Relaxed point defects in Mg10Sb2Te7 (I-4m2)

Each is one defect in a periodic cell, named by the atoms that it adds and removes. Nearby atoms may have rearranged, and its site needn't be the most stable one. Unless it was free, the lattice is the bulk crystal's, which may come from another functional.

Mg in place of one Sb atom (Mg51Sb9Te35, charge +2, atomic moments summing to 0.3 μB), relaxed in r2SCAN+rVV10:
95
Lattice="-4.5924 -9.1849 0 -9.1849 4.5924 0 -6.8887 -2.2962 -29.0364" pbc="T T T"
Mg -9.226 -4.674 -28.916
Mg -18.568 -4.599 -28.863
Mg -13.863 -4.521 -28.9
Mg -7.057 -2.289 -28.876
Mg -11.686 -6.914 -28.843
Sb -11.226 0.013 -27.463
Sb -16.001 -0.124 -27.36
Sb -16.24 -4.596 -27.257
Sb -11.542 -4.483 -27.295
Mg -12.957 -9.199 -26.685
Mg -16.021 -6.91 -25.645
Mg -11.3 -6.641 -25.602
Mg -6.687 -2.612 -25.603
Mg -15.996 -2.318 -25.561
Mg -11.488 -2.21 -25.632
Te -13.66 -6.994 -24.17
Te -9.061 -2.147 -24.222
Te -18.259 -6.889 -24.037
Te -9.102 -6.874 -24.018
Te -13.708 -2.279 -24.022
Mg -13.698 -4.622 -22.478
Mg -9.113 -4.518 -22.48
Mg -9.13 -9.179 -22.394
Mg -13.721 0.001 -22.383
Mg -9.097 0.007 -22.371
Te -15.983 -4.616 -20.917
Te -11.408 -4.573 -20.939
Te -6.86 -4.556 -20.896
Te -11.41 0 -20.877
Te -11.41 -9.184 -20.845
Mg -11.424 -6.855 -19.261
Mg -16.037 -2.297 -19.291
Mg -11.45 -2.304 -19.256
Mg -16.023 -6.885 -19.245
Mg -6.857 -2.295 -19.217
Te -13.723 -6.876 -17.706
Te -9.134 -6.889 -17.711
Te -13.753 -2.292 -17.717
Te -9.165 -2.3 -17.688
Te -13.731 2.294 -17.695
Mg -9.166 -9.182 -16.088
Mg -13.764 -4.583 -16.091
Mg -9.162 -4.6 -16.083
Mg -13.757 -0.005 -16.088
Mg -9.166 0.009 -16.092
Te -16.057 -4.59 -14.515
Te -11.467 -4.593 -14.523
Te -6.867 -4.595 -14.515
Te -11.463 0 -14.518
Te -6.873 0 -14.518
Mg -11.484 -6.887 -12.929
Mg -6.883 -6.889 -12.922
Mg -11.473 -2.297 -12.929
Mg -6.885 -2.297 -12.927
Mg -11.48 2.296 -12.927
Te -9.188 -6.891 -11.34
Te -13.771 -2.296 -11.333
Te -9.181 -2.302 -11.333
Te -4.592 -2.296 -11.333
Te -9.187 2.302 -11.332
Mg -13.786 -4.587 -9.758
Mg -9.207 -4.6 -9.765
Mg -4.613 -4.592 -9.766
Mg -9.189 -0.001 -9.773
Mg -4.595 0.001 -9.766
Te -11.492 -0.003 -8.169
Te -6.894 -0.006 -8.154
Te -6.9 -9.162 -8.137
Te -11.496 -4.608 -8.133
Te -6.915 -4.604 -8.149
Mg -11.493 -6.912 -6.585
Mg -6.927 -6.877 -6.566
Mg -11.527 -2.29 -6.613
Mg -6.929 -2.305 -6.612
Mg -11.471 2.298 -6.632
Te -9.236 -2.271 -4.969
Te -4.599 -2.314 -5.032
Te -9.205 2.246 -4.956
Te -9.223 -6.865 -4.896
Te -4.623 -6.885 -4.945
Mg -13.763 -4.623 -3.469
Mg -4.688 -0.053 -3.486
Mg -4.594 -4.563 -3.448
Mg -9.335 -4.531 -3.417
Mg -9.297 -0.021 -3.384
Sb -2.299 -0.228 -1.768
Sb -6.922 -4.373 -1.74
Sb -6.933 -0.028 -1.677
Sb -11.607 -4.533 -1.559
Sb -11.644 -0.066 -1.533
Mg -7.085 -6.897 -0.719
Mg -4.584 -0.058 -0.086
Mg -6.889 2.279 -0.069
Mg -9.221 -4.486 -0.031
Mg -9.25 -0.078 -0.024

Mg in place of one Sb atom (Mg51Sb9Te35, charge -2, atomic moments summing to 0.2 μB), relaxed in r2SCAN+rVV10:
95
Lattice="-4.5924 -9.1849 0 -9.1849 4.5924 0 -6.8887 -2.2962 -29.0364" pbc="T T T"
Mg -13.77 -4.585 -29.022
Mg -13.793 -0.006 -29.02
Mg -11.498 -11.352 -28.833
Mg -11.481 -7.018 -28.832
Sb -16.153 -4.633 -27.385
Sb -11.471 -4.471 -27.384
Sb -16.094 -0.118 -27.384
Sb -11.4 0.041 -27.391
Mg -11.504 -9.185 -27.001
Mg -16.065 -6.89 -25.68
Mg -11.482 -6.747 -25.662
Mg -16.092 -2.356 -25.692
Mg -6.869 -2.436 -25.66
Mg -11.455 -2.233 -25.693
Te -13.773 -2.296 -24.065
Te -18.323 -6.967 -23.995
Te -13.809 -6.811 -23.996
Te -9.152 -6.835 -23.998
Te -9.209 -2.349 -23.997
Mg -9.21 -9.192 -22.561
Mg -9.152 0.008 -22.561
Mg -9.182 -4.591 -22.41
Mg -13.818 -4.548 -22.449
Mg -13.732 -0.046 -22.449
Te -11.476 -9.187 -20.879
Te -16.126 -4.568 -20.847
Te -11.51 -4.599 -20.819
Te -6.853 -4.586 -20.819
Te -11.422 -0.022 -20.848
Mg -16.071 -6.888 -19.333
Mg -11.492 -6.908 -19.303
Mg -16.085 -2.291 -19.28
Mg -11.461 -2.301 -19.282
Mg -6.869 -2.278 -19.301
Te -13.788 -6.892 -17.687
Te -9.2 -6.887 -17.671
Te -13.772 -2.297 -17.678
Te -9.162 -2.298 -17.669
Te -13.759 2.297 -17.683
Mg -9.177 -9.187 -16.112
Mg -13.775 -4.597 -16.117
Mg -9.182 -4.593 -16.103
Mg -13.775 0.002 -16.116
Mg -9.189 0.002 -16.112
Te -16.068 -4.591 -14.511
Te -11.483 -4.593 -14.512
Te -6.882 -4.595 -14.512
Te -11.483 -0.002 -14.51
Te -6.887 -0.001 -14.519
Mg -11.482 -6.892 -12.93
Mg -6.886 -6.889 -12.922
Mg -11.485 -2.297 -12.922
Mg -6.89 -2.295 -12.929
Mg -11.481 2.296 -12.924
Te -9.188 -6.892 -11.353
Te -9.185 -2.296 -11.352
Te -4.595 -2.296 -11.354
Te -9.183 2.292 -11.351
Te -13.778 -2.297 -11.343
Mg -13.774 -4.598 -9.737
Mg -9.189 -4.595 -9.747
Mg -4.603 -4.589 -9.738
Mg -9.186 -0.002 -9.738
Mg -4.595 -0.001 -9.739
Te -6.889 -9.19 -8.19
Te -11.476 -4.582 -8.185
Te -6.902 -4.609 -8.187
Te -11.487 0.006 -8.193
Te -6.89 -0.002 -8.186
Mg -11.465 -6.882 -6.561
Mg -6.913 -2.308 -6.563
Mg -6.887 -6.904 -6.542
Mg -11.491 -2.282 -6.549
Mg -11.487 2.295 -6.55
Te -9.182 -6.92 -5.008
Te -4.594 -6.893 -4.996
Te -9.199 -2.272 -5.014
Te -4.615 -2.339 -5.036
Te -9.174 2.329 -5.037
Mg -9.193 -4.594 -3.389
Mg -4.601 -0.062 -3.387
Mg -9.19 0.051 -3.385
Mg -13.772 -4.593 -3.337
Mg -4.603 -4.602 -3.335
Sb -2.309 -0.02 -1.756
Sb -11.476 -4.648 -1.733
Sb -6.904 -4.531 -1.74
Sb -11.479 0.01 -1.746
Sb -6.894 0 -1.713
Mg -6.724 -6.866 -0.098
Mg -9.188 -4.591 -0.06
Mg -11.657 -2.32 -0.073
Mg -2.302 -2.298 -0.054
Mg -9.226 -0.071 -0.037
Mg -4.558 0.071 -0.041

One interstitial Mg atom (Mg101Sb20Te70, charge +2), relaxed in r2SCAN+rVV10:
191
Lattice="13.7773 -4.5924 0 4.5924 13.7773 0 2.2962 -2.2962 29.0364" pbc="T T T"
Sb 9.165 -2.267 1.672
Sb 13.761 -2.274 1.671
Sb 4.586 2.297 1.681
Sb 9.177 2.299 1.681
Sb 13.78 2.279 1.67
Sb 4.598 6.865 1.672
Sb 9.208 6.887 1.683
Sb 13.735 6.892 1.702
Sb 4.624 11.483 1.702
Sb 9.149 11.488 1.683
Mg 16.068 6.888 3.208
Mg 13.933 -4.466 3.4
Mg 4.625 0.012 3.388
Mg 9.172 0.028 3.392
Mg 13.774 0.003 3.391
Mg 13.609 4.471 3.4
Mg 4.598 4.57 3.391
Mg 9.142 4.585 3.387
Mg 4.738 9.056 3.401
Mg 9.179 9.187 3.382
Mg 13.621 9.319 3.401
Te 16.062 4.645 4.925
Te 16.075 9.133 4.925
Te 2.36 0.014 5.018
Te 6.897 0.003 4.979
Te 11.477 -0.014 4.955
Te 2.294 4.61 4.954
Te 6.873 4.594 4.979
Te 11.404 4.581 5.018
Te 6.935 9.188 5.028
Te 11.422 9.186 5.027
Mg 6.875 -2.268 6.598
Mg 11.48 -2.234 6.614
Mg 16.067 2.236 6.616
Mg 2.319 2.333 6.592
Mg 6.885 2.299 6.579
Mg 11.449 2.263 6.592
Mg 6.895 6.864 6.599
Mg 11.444 6.88 6.61
Mg 6.92 11.494 6.611
Mg 16.073 6.89 6.749
Te 9.189 -2.32 8.145
Te 13.78 -2.309 8.136
Te 13.766 2.308 8.135
Te 4.581 6.911 8.146
Te 4.599 2.311 8.164
Te 9.171 2.282 8.163
Te 9.17 6.881 8.187
Te 13.738 6.884 8.189
Te 18.406 6.893 8.192
Te 9.195 11.492 8.189
Mg 13.774 0 9.746
Mg 13.786 -4.574 9.792
Mg 4.599 0.021 9.778
Mg 9.188 -0.011 9.762
Mg 4.582 4.604 9.763
Mg 9.173 4.575 9.776
Mg 13.763 4.575 9.791
Mg 4.593 9.177 9.796
Mg 9.182 9.186 9.78
Mg 13.77 9.193 9.795
Te 2.303 0.009 11.348
Te 6.899 -0.002 11.339
Te 11.487 -0.003 11.321
Te 16.06 0.001 11.323
Te 6.872 4.595 11.337
Te 11.469 4.585 11.347
Te 16.065 4.59 11.342
Te 16.075 9.187 11.343
Te 6.888 9.184 11.35
Te 11.475 9.186 11.351
Mg 6.888 -2.29 12.948
Mg 11.484 -2.288 12.941
Mg 2.296 2.308 12.944
Mg 6.888 2.297 12.936
Mg 11.479 2.285 12.941
Mg 16.069 2.289 12.94
Mg 6.887 6.883 12.947
Mg 11.479 6.885 12.946
Mg 16.073 6.889 12.944
Mg 6.888 11.486 12.946
Te 4.592 -2.292 14.521
Te 9.189 -2.293 14.518
Te 13.778 -2.292 14.519
Te 4.593 2.3 14.517
Te 9.182 2.295 14.516
Te 13.775 2.294 14.518
Te 4.587 6.888 14.517
Te 9.183 6.888 14.521
Te 13.777 6.888 14.518
Te 18.368 6.891 14.519
Mg 13.776 -4.59 16.109
Mg 4.59 0.005 16.11
Mg 9.182 0.002 16.111
Mg 13.775 0.002 16.113
Mg 4.591 4.594 16.111
Mg 9.184 4.591 16.11
Mg 13.775 4.592 16.108
Mg 18.366 4.593 16.108
Mg 9.183 9.187 16.11
Mg 13.777 9.187 16.108
Te 11.48 -4.589 17.695
Te 2.294 0.004 17.695
Te 6.886 0.004 17.697
Te 11.478 0.004 17.698
Te 16.072 0.004 17.697
Te 6.887 4.596 17.696
Te 11.48 4.595 17.696
Te 16.071 4.597 17.695
Te 6.885 9.188 17.694
Te 11.48 9.189 17.695
Mg 6.887 -2.293 19.275
Mg 11.477 -2.293 19.275
Mg 16.071 -2.293 19.275
Mg 6.887 2.3 19.276
Mg 11.477 2.3 19.276
Mg 16.07 2.301 19.274
Mg 6.887 6.893 19.274
Mg 11.479 6.892 19.273
Mg 16.07 6.892 19.274
Mg 6.887 11.484 19.273
Te 4.591 -2.293 20.87
Te 9.182 -2.29 20.873
Te 13.774 -2.291 20.869
Te 4.59 2.3 20.869
Te 9.182 2.3 20.874
Te 13.773 2.303 20.871
Te 4.59 6.893 20.868
Te 9.183 6.893 20.87
Te 13.774 6.895 20.871
Te 18.367 6.894 20.868
Mg 13.771 -4.587 22.435
Mg 4.588 0.003 22.436
Mg 9.179 0.004 22.444
Mg 13.771 0.005 22.436
Mg 4.588 4.595 22.435
Mg 9.18 4.596 22.438
Mg 13.768 4.599 22.438
Mg 18.364 4.597 22.431
Mg 9.182 9.188 22.437
Mg 13.77 9.19 22.438
Te 11.474 -4.586 24.041
Te 16.066 -4.588 24.04
Te 6.878 -0.002 24.047
Te 11.479 0.008 24.046
Te 16.069 -0.001 24.04
Te 6.883 4.591 24.041
Te 16.069 4.596 24.04
Te 6.881 9.187 24.04
Te 11.474 4.6 24.051
Te 11.474 9.183 24.051
Mg 6.886 -2.298 25.599
Mg 11.465 -2.29 25.595
Mg 16.067 -2.294 25.595
Mg 6.892 2.296 25.596
Mg 11.471 2.304 25.599
Mg 16.056 2.298 25.581
Mg 6.896 6.889 25.581
Mg 11.474 6.892 25.603
Mg 16.053 6.893 25.581
Mg 6.893 11.484 25.582
Sb 4.572 -2.283 27.337
Sb 9.17 -2.289 27.327
Sb 13.764 -2.29 27.329
Sb 4.592 2.297 27.328
Sb 9.187 2.297 27.327
Sb 13.785 2.29 27.338
Sb 18.367 2.265 27.32
Sb 9.169 6.884 27.34
Sb 13.779 6.901 27.341
Sb 18.36 6.925 27.322
Mg 18.364 4.595 28.88
Mg 16.061 -6.835 28.993
Mg 9.155 -4.572 29.017
Mg 13.759 -4.564 29.025
Mg 6.886 -2.278 29.018
Mg 11.46 -2.269 29
Mg 16.067 -2.294 28.984
Mg 4.595 0.014 29.025
Mg 9.178 0.004 29.02
Mg 13.761 -0.007 29.025
Mg 16.074 2.248 28.993
Mg 6.897 2.275 29
Mg 11.471 2.284 29.018
Mg 4.597 4.57 29.024
Mg 9.201 4.579 29.017
Mg 13.723 4.592 28.955
Mg 6.881 6.837 28.998
Mg 11.474 6.892 29.029
Mg 16.068 6.946 28.998
Mg 9.226 9.192 28.956

Te in place of one Sb atom (Mg100Sb19Te71, charge +1), relaxed in r2SCAN+rVV10:
190
Lattice="13.7773 -4.5924 0 4.5924 13.7773 0 2.2962 -2.2962 29.0364" pbc="T T T"
Mg 11.451 2.312 0.003
Mg 2.305 6.905 0.007
Mg 16.059 6.872 0.006
Mg 6.913 11.465 0.002
Sb 9.222 -2.298 1.678
Te 13.775 -2.298 1.673
Sb 4.55 2.297 1.678
Sb 9.157 2.3 1.687
Sb 13.766 2.299 1.684
Sb 4.595 6.896 1.688
Sb 9.181 6.887 1.685
Sb 13.768 6.881 1.688
Sb 4.598 11.477 1.683
Sb 9.207 11.474 1.687
Mg 4.608 -0.008 3.389
Mg 9.176 0.007 3.389
Mg 4.607 4.597 3.393
Mg 9.186 4.598 3.399
Mg 13.777 4.606 3.412
Mg 4.6 9.17 3.413
Mg 9.19 9.177 3.399
Mg 13.769 9.179 3.392
Mg 13.783 -4.725 3.478
Mg 13.781 0.128 3.477
Te 2.315 0.008 4.975
Te 6.892 0 4.971
Te 11.471 -0.009 4.973
Te 2.312 4.581 4.976
Te 6.891 4.591 4.972
Te 11.481 4.59 4.973
Te 16.078 4.592 4.974
Te 6.897 9.186 4.974
Te 11.486 9.186 4.972
Te 16.066 9.195 4.974
Mg 6.889 -2.296 6.571
Mg 11.482 -2.295 6.594
Mg 2.299 2.294 6.596
Mg 6.892 2.296 6.571
Mg 11.479 2.303 6.58
Mg 16.078 2.3 6.582
Mg 6.89 6.886 6.573
Mg 11.481 6.89 6.573
Mg 16.072 6.884 6.582
Mg 6.893 11.472 6.581
Te 9.183 -2.299 8.155
Te 13.778 -2.3 8.161
Te 4.598 2.291 8.156
Te 9.184 2.292 8.154
Te 13.778 2.292 8.152
Te 4.594 6.883 8.154
Te 9.186 6.884 8.152
Te 13.777 6.886 8.153
Te 18.371 6.885 8.152
Te 9.188 11.478 8.153
Mg 13.777 -4.599 9.757
Mg 4.593 -0.006 9.756
Mg 9.184 -0.002 9.755
Mg 13.777 0 9.757
Mg 4.593 4.589 9.755
Mg 9.184 4.591 9.753
Mg 13.776 4.591 9.754
Mg 4.593 9.181 9.754
Mg 9.186 9.18 9.752
Mg 13.776 9.182 9.755
Te 2.296 -0.003 11.335
Te 6.888 -0.003 11.337
Te 11.481 -0.002 11.335
Te 16.073 -0.002 11.335
Te 6.889 4.591 11.337
Te 11.48 4.591 11.335
Te 16.073 4.59 11.334
Te 6.89 9.182 11.334
Te 11.48 9.182 11.336
Te 16.072 9.183 11.335
Mg 6.889 -2.298 12.93
Mg 11.482 -2.298 12.929
Mg 2.296 2.294 12.929
Mg 6.889 2.294 12.93
Mg 11.481 2.295 12.929
Mg 16.074 2.295 12.929
Mg 6.889 6.888 12.93
Mg 11.482 6.887 12.931
Mg 16.074 6.887 12.929
Mg 6.889 11.479 12.929
Te 4.593 -2.296 14.515
Te 9.186 -2.297 14.515
Te 13.778 -2.298 14.514
Te 4.592 2.295 14.514
Te 9.185 2.294 14.515
Te 13.778 2.294 14.514
Te 4.592 6.888 14.515
Te 9.185 6.888 14.516
Te 13.778 6.888 14.515
Te 18.37 6.888 14.514
Mg 13.778 -4.593 16.103
Mg 4.593 0 16.103
Mg 9.185 -0.001 16.104
Mg 13.777 -0.002 16.103
Mg 4.593 4.591 16.103
Mg 9.185 4.591 16.103
Mg 13.778 4.591 16.102
Mg 18.37 4.592 16.102
Mg 9.186 9.185 16.104
Mg 13.778 9.185 16.104
Te 11.482 -4.59 17.694
Te 2.296 0.002 17.693
Te 6.889 0.002 17.694
Te 11.482 0.002 17.694
Te 16.074 0.001 17.693
Te 6.889 4.593 17.693
Te 11.482 4.594 17.693
Te 16.074 4.594 17.693
Te 6.889 9.188 17.693
Te 11.482 9.187 17.694
Mg 6.889 -2.294 19.276
Mg 11.479 -2.295 19.275
Mg 16.072 -2.295 19.275
Mg 6.889 2.297 19.275
Mg 11.479 2.298 19.275
Mg 16.072 2.297 19.274
Mg 6.889 6.89 19.273
Mg 11.481 6.89 19.275
Mg 16.072 6.891 19.275
Mg 6.888 11.483 19.275
Te 4.592 -2.294 20.869
Te 9.184 -2.293 20.873
Te 13.775 -2.291 20.869
Te 4.591 2.301 20.869
Te 9.184 2.298 20.873
Te 13.776 2.302 20.87
Te 4.591 6.892 20.867
Te 9.184 6.889 20.87
Te 13.776 6.894 20.873
Te 18.368 6.892 20.869
Mg 13.772 -4.589 22.441
Mg 4.591 0.003 22.441
Mg 13.771 0.005 22.444
Mg 4.59 4.597 22.444
Mg 13.775 4.597 22.449
Mg 18.365 4.594 22.443
Mg 9.185 9.185 22.443
Mg 13.772 9.189 22.45
Mg 9.183 0.002 22.45
Mg 9.18 4.594 22.45
Te 11.48 -4.591 24.049
Te 16.07 -4.591 24.041
Te 6.88 0 24.049
Te 16.069 0.01 24.041
Te 11.478 4.594 24.047
Te 6.885 9.177 24.04
Te 11.479 0.001 24.053
Te 6.88 4.591 24.051
Te 16.073 4.595 24.05
Te 11.475 9.186 24.052
Mg 6.901 -2.294 25.611
Mg 11.462 -2.297 25.611
Mg 16.07 -2.291 25.591
Mg 6.9 2.294 25.612
Mg 11.474 2.299 25.617
Mg 16.066 2.3 25.618
Mg 6.89 6.887 25.618
Mg 11.482 6.887 25.617
Mg 16.056 6.892 25.612
Mg 6.886 11.477 25.59
Sb 4.583 -2.306 27.336
Sb 9.181 -2.295 27.338
Sb 13.781 -2.286 27.337
Sb 4.579 2.31 27.338
Sb 9.176 2.301 27.336
Sb 13.769 2.293 27.336
Sb 18.367 2.296 27.341
Sb 9.187 6.893 27.336
Sb 13.779 6.884 27.336
Sb 18.377 6.875 27.338
Mg 9.199 -4.598 29.021
Mg 13.732 -4.594 28.955
Mg 6.897 -2.312 29.031
Mg 11.466 -2.281 29.031
Mg 16.067 -2.205 28.971
Mg 4.631 0.001 28.956
Mg 9.164 0.005 29.021
Mg 6.894 2.313 29.029
Mg 11.469 2.302 29.027
Mg 16.062 2.304 29.016
Mg 9.188 4.597 29.027
Mg 13.768 4.588 29.028
Mg 6.895 6.88 29.015
Mg 11.487 6.882 29.027
Mg 16.062 6.871 29.028
Mg 6.889 11.39 28.971

One Mg vacancy (Mg99Sb20Te70, charge -2), relaxed in r2SCAN+rVV10:
189
Lattice="13.7773 -4.5924 0 4.5924 13.7773 0 2.2962 -2.2962 29.0364" pbc="T T T"
Mg 11.602 -2.401 0.01
Mg 6.886 -2.294 0.045
Mg 9.235 -0.031 0
Mg 13.792 -0.015 0.046
Mg 6.892 2.269 0.021
Mg 4.556 4.542 0.002
Mg 9.182 4.594 0.001
Mg 13.809 4.648 0.003
Mg 11.473 6.92 0.021
Mg 4.573 9.204 0.045
Mg 9.13 9.22 -0.001
Mg 6.763 11.591 0.007
Sb 9.218 -2.297 1.695
Sb 13.79 -2.221 1.734
Sb 4.571 2.265 1.681
Sb 9.207 2.295 1.691
Sb 13.79 2.348 1.68
Sb 4.574 6.842 1.68
Sb 9.157 6.893 1.689
Sb 13.794 6.924 1.681
Sb 4.578 11.41 1.734
Sb 9.147 11.486 1.694
Mg 13.774 -4.59 3.172
Mg 4.568 -0.008 3.377
Mg 9.189 -0.013 3.38
Mg 13.784 0.017 3.372
Mg 4.582 4.555 3.367
Mg 9.187 4.595 3.377
Mg 13.79 4.635 3.367
Mg 4.587 9.172 3.372
Mg 9.18 9.201 3.379
Mg 13.798 9.197 3.376
Te 2.249 -0.001 4.938
Te 16.115 9.189 4.938
Te 6.882 0.002 4.974
Te 11.476 0.028 4.996
Te 2.307 4.609 5.003
Te 6.889 4.586 4.978
Te 11.486 4.603 4.978
Te 16.065 4.576 5.003
Te 6.895 9.158 4.996
Te 11.487 9.188 4.975
Mg 6.887 -2.294 6.545
Mg 11.49 -2.304 6.514
Mg 2.28 2.281 6.517
Mg 6.88 2.293 6.549
Mg 11.487 6.897 6.55
Mg 16.086 6.906 6.516
Mg 6.876 11.492 6.513
Mg 11.472 2.312 6.561
Mg 16.073 2.297 6.576
Mg 6.895 6.876 6.562
Te 9.192 -2.301 8.146
Te 4.576 2.288 8.148
Te 13.791 6.892 8.15
Te 9.172 11.482 8.143
Te 13.773 -2.3 8.153
Te 9.172 2.3 8.169
Te 13.767 2.297 8.177
Te 4.601 6.885 8.177
Te 9.195 6.883 8.169
Te 18.371 6.888 8.153
Mg 13.775 -4.594 9.729
Mg 4.589 -0.004 9.726
Mg 9.184 -0.009 9.727
Mg 13.771 -0.01 9.733
Mg 4.586 4.579 9.732
Mg 9.183 4.591 9.746
Mg 13.78 4.602 9.733
Mg 4.594 9.191 9.734
Mg 9.182 9.192 9.726
Mg 13.777 9.186 9.728
Te 2.295 -0.001 11.337
Te 6.886 -0.004 11.333
Te 11.475 -0.003 11.34
Te 16.068 -0.003 11.339
Te 6.881 4.589 11.34
Te 11.484 4.596 11.342
Te 16.074 4.596 11.34
Te 6.891 9.187 11.339
Te 11.479 9.187 11.334
Te 16.071 9.186 11.338
Mg 6.889 -2.297 12.922
Mg 11.48 -2.297 12.926
Mg 2.295 2.294 12.923
Mg 6.889 2.292 12.922
Mg 11.482 2.296 12.922
Mg 16.073 2.296 12.921
Mg 6.887 6.889 12.921
Mg 11.481 6.893 12.923
Mg 16.072 6.892 12.924
Mg 6.889 11.483 12.924
Te 4.593 -2.296 14.518
Te 9.183 -2.296 14.521
Te 13.778 -2.295 14.52
Te 4.593 2.297 14.518
Te 9.185 2.296 14.519
Te 13.778 2.297 14.52
Te 4.592 6.888 14.518
Te 9.183 6.888 14.517
Te 13.776 6.892 14.521
Te 18.369 6.889 14.518
Mg 13.779 -4.592 16.114
Mg 4.591 0.001 16.113
Mg 9.184 0 16.116
Mg 13.781 0.002 16.115
Mg 4.592 4.593 16.115
Mg 9.179 4.593 16.114
Mg 13.777 4.595 16.115
Mg 18.37 4.592 16.112
Mg 9.182 9.185 16.113
Mg 13.777 9.186 16.118
Te 11.484 -4.592 17.698
Te 2.297 0.002 17.699
Te 6.885 0.007 17.698
Te 11.484 -0.002 17.697
Te 16.076 0.002 17.704
Te 6.884 4.597 17.704
Te 11.476 4.6 17.696
Te 16.075 4.591 17.697
Te 6.887 9.188 17.699
Te 11.477 9.191 17.698
Mg 6.878 -2.289 19.303
Mg 11.492 -2.298 19.306
Mg 16.076 -2.296 19.309
Mg 6.879 2.298 19.31
Mg 11.48 2.299 19.293
Mg 16.081 2.3 19.31
Mg 6.884 6.894 19.31
Mg 11.469 6.896 19.304
Mg 16.081 6.887 19.303
Mg 6.887 11.484 19.308
Te 4.587 -2.289 20.883
Te 9.184 -2.283 20.859
Te 13.784 -2.308 20.888
Te 4.588 2.292 20.892
Te 9.186 2.311 20.869
Te 13.773 2.289 20.869
Te 4.594 6.902 20.893
Te 9.177 6.907 20.886
Te 13.775 6.883 20.86
Te 18.37 6.891 20.884
Mg 13.791 -4.604 22.522
Mg 4.578 -0.007 22.522
Mg 9.194 0.011 22.476
Mg 13.779 -0.004 22.487
Mg 4.588 4.596 22.492
Mg 9.174 4.604 22.488
Mg 13.761 4.588 22.477
Mg 18.376 4.607 22.522
Mg 9.164 9.203 22.52
Mg 13.773 9.188 22.461
Te 11.461 -4.58 24.036
Te 6.91 0.008 24.04
Te 16.045 4.591 24.041
Te 11.492 9.178 24.035
Te 16.074 -4.636 24.102
Te 11.485 0 24.059
Te 16.069 -0.003 24.062
Te 6.883 4.6 24.063
Te 11.468 4.598 24.059
Te 6.882 9.232 24.1
Mg 6.902 -2.3 25.664
Mg 11.518 -2.305 25.671
Mg 16.08 -2.317 25.661
Mg 6.871 2.293 25.658
Mg 11.479 2.299 25.661
Mg 16.086 2.303 25.658
Mg 6.877 6.913 25.661
Mg 11.439 6.902 25.67
Mg 16.056 6.898 25.666
Mg 6.886 11.481 25.868
Sb 4.665 -2.308 27.302
Sb 4.586 2.261 27.344
Sb 9.179 2.272 27.348
Sb 13.779 2.325 27.349
Sb 18.371 2.335 27.344
Sb 18.293 6.906 27.304
Sb 9.231 -2.31 27.358
Sb 13.808 -2.311 27.358
Sb 9.151 6.907 27.357
Sb 13.726 6.906 27.358
Mg 6.869 -2.312 28.992
Mg 4.483 -0.123 29.029
Mg 13.803 0.009 29.018
Mg 4.589 4.595 28.992
Mg 9.153 4.587 29.017
Mg 18.475 4.72 29.03
Mg 16.088 6.909 28.993
